Relaxed structures: Fd-3m LaNi2(110) on Imm2 Cu2SnTe3(010)

2 cells of LaNi2(110) on 3 of Cu2SnTe3(010), with [001] along [10-1]; the film is strained by +3.5% and +1.6% in the plane and −2.7% along its normal. The learned potential PET-MAD placed the film on the substrate, for up to three pairs of terminations. DFT then relaxed up to 6 Å on each side of the interface, with the rest of the substrate held and the rest of the film rigid, and the same atoms of each slab alone.

The interface (12 Cu, 20 La, 40 Ni, 6 Sn and 18 Te atoms), relaxed in r2SCAN+rVV10:
96
Lattice="4.3494 6.0386 0 -8.6988 6.0386 0 0 0 38.4" pbc="T T F"
Te -2.185 4.525 7.094
Te 2.164 4.525 7.094
Te -2.185 10.563 7.094
Cu -4.359 5.583 7.802
Cu -0.01 5.583 7.802
Cu -4.359 11.622 7.802
Te -0.007 1.366 9.542
Sn -2.182 3.203 9.497
Sn 2.167 3.203 9.497
Te -4.356 7.404 9.542
Te -0.007 7.404 9.542
Sn -2.182 9.242 9.497
Cu 0 0.004 11.729
Cu -4.349 6.043 11.729
Cu 0 6.043 11.729
Te -6.524 4.703 11.849
Te -2.175 4.703 11.849
Te 2.175 4.703 11.849
Cu -2.112 2.97 13.678
Cu 2.104 2.954 13.671
Te -4.376 7.702 13.67
Te 0.07 7.682 13.688
Cu -2.127 9.01 13.734
Te -0.006 1.539 13.774
Te -1.916 4.575 15.72
Te 2.121 4.454 15.866
Te -2.24 10.03 16.122
Sn -5.326 6.917 16.162
Sn 0.629 6.862 16.338
Sn -0.173 0.459 16.422
Cu -4.231 4.628 16.761
Cu -1.885 2.487 17.195
Cu -6.517 8.725 17.691
La -2.343 6.868 17.803
La -6.42 5.891 18.978
Te -3.608 3.914 19.184
Te -4.43 9.502 19.227
Te 0.01 2.723 19.253
La 2.042 6.193 19.313
Ni -0.246 5.098 19.865
Ni -6.498 8.55 20.335
Ni -2.392 5.902 20.42
Ni -4.417 7.228 20.559
La -1.627 8.665 20.745
Ni -0.189 1.546 21.508
Ni -4.589 4.943 21.632
Ni -0.229 6.498 21.712
Ni -4.559 9.447 21.766
La -1.992 3.614 22.041
La 1.374 4.257 22.531
La -6.348 7.033 22.686
Ni 1.993 7.034 22.739
Ni -4.585 11.589 22.837
Ni -2.42 10.146 22.891
La -3.015 6.911 23.045
Ni -0.146 8.595 22.98
Ni -0.181 1.852 24.029
Ni -4.531 4.799 24.1
Ni -0.172 6.279 24.101
Ni -4.59 9.338 24.119
La -2.893 2.545 25.312
Ni -0.147 4.081 25.312
La -7.243 5.565 25.312
Ni -2.325 5.58 25.312
La 2.595 5.604 25.313
Ni -4.496 7.101 25.312
Ni -6.675 8.599 25.312
La -1.755 8.623 25.313
Ni -0.149 1.811 26.563
Ni -4.498 4.83 26.563
Ni -0.152 6.341 26.562
Ni -4.501 9.36 26.562
La 1.509 4.126 27.849
La -2.84 7.145 27.849
La -1.804 4.018 27.852
La -6.154 7.038 27.852
Ni 2.023 7.094 27.88
Ni -0.149 8.605 27.861
Ni -2.326 10.114 27.88
Ni -4.498 11.624 27.861
Ni -0.213 1.722 28.964
Ni -4.562 4.741 28.964
Ni -0.088 6.428 28.959
Ni -4.437 9.447 28.959
Ni -0.151 4.07 30.161
Ni -2.328 5.582 30.167
Ni -4.5 7.089 30.161
Ni -6.678 8.601 30.167
La -2.723 2.792 30.929
La 2.416 5.362 30.923
La -7.072 5.812 30.929
La -1.933 8.381 30.923
Ni -0.117 1.851 31.208
Ni -4.466 4.87 31.208
Ni -0.19 6.293 31.199
Ni -4.539 9.312 31.199

The strained slab of Fd-3m LaNi2(110) alone (20 La and 40 Ni atoms), relaxed in r2SCAN+rVV10:
60
Lattice="4.3494 6.0386 0 -8.6988 6.0386 0 0 0 25.6" pbc="T T F"
La -0.783 6.007 6.484
La -6.231 7.635 6.784
La 2.991 5.784 8.239
Ni -2.542 6.061 8.236
La -2.36 9.44 8.227
Ni -0.286 4.419 8.265
Ni 1.722 3.111 8.489
Ni -4.519 7.432 8.47
La -2.91 3.198 8.824
Ni -0.304 6.784 9.236
Ni -0.389 1.998 9.45
Ni -4.899 5.11 9.438
Ni -4.794 9.596 9.594
La -6.5 7.229 10.509
Ni 1.773 7.281 10.635
Ni -0.533 8.872 10.634
Ni 3.869 5.783 10.712
Ni -2.669 10.296 10.703
La 0.587 4.391 10.764
La -2.91 6.772 10.752
Ni -0.48 2.015 11.947
Ni -4.852 5.041 11.945
Ni -0.367 6.708 11.954
Ni -4.822 9.574 11.964
La -3.166 2.838 13.149
Ni 1.752 2.853 13.149
Ni -0.419 4.374 13.149
La -7.515 5.857 13.149
Ni -2.597 5.872 13.149
La 2.322 5.896 13.15
Ni -4.768 7.393 13.149
La -2.027 8.915 13.15
Ni -0.421 2.103 14.4
Ni -4.771 5.123 14.4
Ni -0.424 6.633 14.399
Ni -4.773 9.653 14.399
La -2.076 4.311 15.689
La 1.237 4.418 15.686
Ni 3.928 5.878 15.698
La -6.426 7.33 15.689
La -3.112 7.437 15.686
Ni 1.751 7.387 15.717
Ni -0.421 8.898 15.698
Ni -2.599 10.406 15.717
Ni -0.485 2.014 16.801
Ni -4.835 5.034 16.801
Ni -0.36 6.72 16.796
Ni -4.71 9.74 16.796
Ni 1.749 2.855 18.004
Ni -0.423 4.362 17.998
Ni -2.601 5.874 18.004
Ni -4.772 7.381 17.998
La -2.995 3.085 18.766
La 2.144 5.654 18.76
La -7.344 6.104 18.766
La -2.206 8.674 18.76
Ni -0.389 2.143 19.045
Ni -4.738 5.163 19.045
Ni -0.462 6.586 19.036
Ni -4.811 9.605 19.036

The interface (12 Cu, 20 La, 40 Ni, 6 Sn and 18 Te atoms), relaxed in r2SCAN+rVV10:
96
Lattice="4.3494 6.0386 0 -8.6988 6.0386 0 0 0 38.4" pbc="T T F"
Te -2.185 4.525 7.118
Te 2.164 4.525 7.118
Te -2.185 10.563 7.118
Cu -4.359 5.583 7.827
Cu -0.01 5.583 7.827
Cu -4.359 11.622 7.827
Sn -2.182 3.203 9.522
Sn 2.167 3.203 9.522
Sn -2.182 9.242 9.522
Te -0.007 1.366 9.567
Te -4.356 7.404 9.567
Te -0.007 7.404 9.567
Cu 0 0.004 11.754
Cu -4.349 6.043 11.754
Cu 0 6.043 11.754
Te -6.524 4.703 11.873
Te -2.175 4.703 11.873
Te 2.175 4.703 11.873
Te -4.355 7.753 13.613
Te -0.066 1.686 13.663
Cu -2.115 8.952 13.709
Cu 2.126 2.956 13.755
Cu -2.196 3.066 13.814
Te 0.064 7.645 13.776
Te -2.154 10.427 15.845
Sn -0.036 0.073 15.966
Te -2.106 4.507 15.953
Sn -4.299 6.316 15.993
Te 2.109 4.2 16.061
Sn -0.019 6.404 16.345
Te -0.381 1.997 18.266
Cu -6.471 8.812 18.355
Cu -2.526 9.99 18.351
Te -4.294 3.327 18.663
Te -4.214 7.649 18.732
La 1.904 5.622 19.091
Cu -1.34 5.3 19.242
Ni 0.456 3.425 20.041
Ni -4.243 9.867 20.027
Ni -3.935 5.519 20.14
Ni -0.133 7.295 20.18
La -7.117 6.587 20.517
La -2.308 3.061 21.133
Ni -6.2 9.303 21.185
Ni 0.036 5.231 21.32
La -1.658 9.438 21.265
Ni -2.066 6.364 21.39
Ni -4.241 7.706 21.36
Ni 0.272 2.733 22.443
Ni -4.101 10.262 22.402
Ni -4.183 5.545 22.558
Ni 0.18 7.338 22.596
La 2.191 5.306 23.067
Ni 0.295 0.474 23.581
La -5.915 7.961 23.614
Ni -6.336 4.952 23.707
Ni -1.936 1.996 23.758
Ni -4.15 3.434 23.781
La -1.239 4.932 23.752
La -2.672 7.853 23.8
Ni 0.233 2.688 24.947
Ni -4.186 10.226 24.909
Ni -4.188 5.667 24.981
Ni 0.242 7.192 24.991
La -2.552 3.386 26.18
Ni 2.366 3.401 26.181
Ni 0.195 4.922 26.18
La -6.901 6.406 26.18
Ni -1.983 6.421 26.181
La 2.936 6.445 26.181
Ni -4.154 7.942 26.18
La -1.413 9.464 26.181
Ni 0.167 2.6 27.44
Ni -4.183 5.62 27.44
Ni 0.229 7.227 27.439
Ni -4.12 10.247 27.439
La -1.412 4.904 28.555
La 1.818 4.914 28.558
La -5.761 7.923 28.555
La -2.531 7.934 28.558
Ni 0.2 0.384 28.819
Ni -1.978 1.892 28.836
Ni -4.149 3.403 28.819
Ni -6.327 4.911 28.836
Ni 0.145 2.556 29.979
Ni -4.205 5.575 29.979
Ni 0.256 7.263 29.977
Ni -4.093 10.283 29.977
Ni 2.373 3.398 30.82
Ni 0.196 4.91 30.83
Ni -1.976 6.418 30.82
Ni -4.153 7.929 30.83
La -2.369 3.652 31.319
La 2.761 6.175 31.316
La -6.718 6.672 31.319
La -1.588 9.194 31.316

The strained slab of Fd-3m LaNi2(110) alone (20 La and 40 Ni atoms), relaxed in r2SCAN+rVV10:
60
Lattice="4.3494 6.0386 0 -8.6988 6.0386 0 0 0 25.6" pbc="T T F"
La 1.417 4.997 6.666
La -2.336 8.4 7.327
Ni -4.632 5.384 7.841
Ni -0.526 1.771 7.95
Ni -4.939 9.954 8.139
La -7.05 6.132 8.345
Ni -0.173 6.524 8.252
Ni 1.65 2.941 8.418
La -2.987 3.204 8.363
Ni -0.412 4.191 8.433
Ni -2.439 6.061 8.588
Ni -4.414 7.7 8.72
La 2.461 5.789 9.881
Ni 0 2.447 10.106
Ni -4.247 5.696 10.143
Ni -3.82 10.261 10.133
Ni 0.256 7.54 10.22
La -2.437 8.04 10.982
La -1.097 4.954 11.074
La -5.896 8.308 11.088
Ni -4.095 3.613 11.333
Ni -6.223 5.036 11.319
Ni -8.331 6.433 11.322
Ni -2.024 2.085 11.365
Ni 0.216 2.722 12.519
Ni -4.095 5.825 12.502
Ni 0.188 7.23 12.542
Ni -4.132 10.223 12.511
La -2.551 3.429 13.686
Ni 2.367 3.444 13.686
Ni 0.196 4.965 13.686
La -6.9 6.448 13.686
Ni -1.982 6.463 13.686
La 2.938 6.487 13.687
Ni -4.153 7.984 13.686
La -1.412 9.506 13.687
Ni 0.168 2.643 14.946
Ni -4.182 5.662 14.946
Ni 0.23 7.27 14.945
Ni -4.12 10.289 14.945
La -1.411 4.946 16.061
La 1.819 4.957 16.064
La -5.761 7.965 16.061
La -2.53 7.976 16.064
Ni 0.201 0.426 16.325
Ni -1.977 1.934 16.342
Ni -4.148 3.446 16.325
Ni -6.326 4.954 16.342
Ni 0.146 2.598 17.485
Ni -4.204 5.617 17.485
Ni 0.257 7.306 17.482
Ni -4.092 10.325 17.482
Ni 2.374 3.441 18.326
Ni 0.197 4.952 18.336
Ni -1.975 6.46 18.326
Ni -4.152 7.971 18.336
La -2.368 3.695 18.825
La 2.762 6.217 18.822
La -6.717 6.714 18.825
La -1.587 9.237 18.822
